Relaxed surfaces of Sc5Se2S6 (P4332)

Miller indices refer to the conventional cell with roughly a = 10.5 Å. A slab's termination, or an adsorbate's site, needn't be the most stable one. Unless it was free, the lattice is the bulk crystal's, which may come from another functional.

A (310) slab (72 S, 60 Sc and 24 Se atoms), relaxed in RPBE with the first 98 atoms held:
156
Lattice="10.669 0 0 0 33.7384 0 0 0 25.0237" pbc="T T F"
Se 1.746 17.753 5.39
S 9.741 24.849 5.882
S 6.438 17.95 6.213
S 1.35 1.645 6.292
Se 10.415 26.91 6.28
Sc 3.661 1.256 6.43
S 3.714 32.625 6.482
Sc 3.961 17.807 6.573
Se 3.803 24.49 6.691
Se 10.003 9.573 7.041
Sc 1.335 15.778 7.04
S 9.386 32.86 6.975
S 4.07 15.469 7.06
S 9.282 15.739 7.119
S 3.631 7.648 7.212
Sc 1.216 24.555 7.171
Sc 1.177 32.913 7.213
S 6.886 21.679 7.343
S 7.006 13.082 7.429
Sc 6.552 15.673 7.383
S 6.604 30.254 7.532
Sc 1.214 7.712 7.709
S 1.048 22.148 7.689
Sc 4.489 22.114 7.776
S 1.248 13.393 7.874
S 1.387 30.512 7.906
Sc 9.162 30.56 7.891
Sc 9.452 13.381 8.034
S 6.536 5.135 8.086
Sc 9.259 21.696 8.103
Sc 4.095 30.573 8.082
S 1.35 5.165 8.164
Sc 4.005 5.38 8.172
S 4.059 2.728 8.295
Se 9.452 27.88 8.327
Sc 6.735 19.2 8.405
S 4.131 19.691 8.455
S 4.115 28.064 8.625
Sc 1.24 2.621 8.744
S 9.332 19.353 8.682
S 9.337 2.581 8.845
Se 4.117 10.998 8.759
Sc 6.677 28.096 8.794
S 9.34 10.797 8.852
Sc 6.739 11.086 8.888
Sc 6.715 2.798 8.974
Se 6.693 25.502 9.179
Sc 4.045 25.389 9.282
Se 6.577 0.211 9.449
Se 1.364 16.817 9.42
Sc 9.221 0.025 9.456
S 1.195 0.066 9.526
Sc 9.398 16.736 9.525
S 1.428 25.272 9.535
S 6.803 16.869 9.563
Sc 4.047 8.576 9.678
S 6.634 8.47 9.79
Se 1.342 8.48 10.066
S 4.022 22.808 10.075
Sc 1.422 14.295 10.308
Sc 1.385 22.707 10.26
Se 9.251 31.203 10.349
S 9.466 14.137 10.44
S 9.45 22.618 10.351
Sc 1.251 31.21 10.439
S 4.058 6.014 10.534
Sc 6.708 6.046 10.483
Se 4.085 14.374 10.514
S 3.873 31.202 10.452
Sc 1.383 5.953 10.744
S 9.344 5.878 10.776
S 6.72 20.101 10.979
Sc 4.219 20.24 11.003
S 1.286 3.377 11.247
Sc 9.335 20.111 11.241
S 1.554 20.347 11.222
S 1.407 28.626 11.202
Sc 3.992 28.655 11.166
S 6.741 3.426 11.322
S 6.888 11.705 11.302
Sc 4 11.94 11.283
S 6.621 28.674 11.277
Sc 9.326 3.396 11.357
Sc 9.553 11.812 11.521
S 1.386 11.951 11.545
S 4.009 26.174 11.748
Sc 6.717 26.099 11.779
Se 9.42 17.678 12.009
Sc 1.373 26.005 12.041
S 9.392 26.038 11.99
Sc 6.585 0.841 12.085
S 9.208 0.85 12.072
S 4.131 17.914 12.084
Se 3.917 0.848 12.175
S 4.116 9.434 12.173
Sc 6.756 17.757 12.216
Sc 6.719 9.345 12.263
S 9.357 9.244 12.449
Se 6.686 23.566 12.464
S 1.311 23.589 12.732
Sc 9.387 23.497 12.855
S 6.643 31.977 12.926
S 6.761 6.783 12.987
S 1.47 15.182 12.96
Sc 4.064 15.318 12.999
Se 1.237 31.938 13.027
Se 6.699 15.234 13.106
Sc 3.956 32.032 13.089
Sc 9.384 6.663 13.249
Sc 9.267 31.818 13.206
Se 1.36 6.563 13.332
Sc 1.405 20.968 13.637
Sc 1.288 29.236 13.574
S 3.92 29.522 13.639
Sc 1.359 3.959 13.743
S 4.007 21.254 13.659
S 3.998 12.693 13.842
Se 9.457 21.06 13.762
S 9.447 4.02 13.875
S 9.329 29.418 13.897
Sc 6.568 29.384 13.99
S 9.467 12.366 14.065
Sc 1.403 12.85 14.12
Se 4.118 4.21 14.206
Sc 9.306 26.749 14.327
Sc 3.927 10.347 14.425
S 6.665 26.842 14.379
S 1.166 26.945 14.445
Sc 9.43 1.51 14.501
Sc 4.12 18.679 14.487
Sc 3.95 1.491 14.643
S 6.704 1.486 14.641
S 6.585 18.66 14.647
Sc 9.818 9.941 14.748
S 6.399 9.925 14.821
Sc 6.577 24.314 14.832
S 1.29 1.823 14.994
Sc 1.22 16.383 15.139
S 1.674 18.972 15.095
S 1.549 10.374 15.176
Sc 6.546 7.518 15.348
S 8.999 24.448 15.285
S 3.949 16.315 15.403
Sc 6.632 32.673 15.392
S 9.217 32.933 15.407
Sc 6.668 16.278 15.483
S 9.406 16.587 15.463
Se 4.691 22.441 15.486
S 4.08 32.901 15.455
Se 9.134 7.566 15.833
Sc 9.297 14.249 15.945
S 6.597 30.373 16.146
Se 5.024 5.215 16.253
S 1.104 14.104 16.309
S 4.366 7.294 16.588
Se 7.085 14.303 17.136
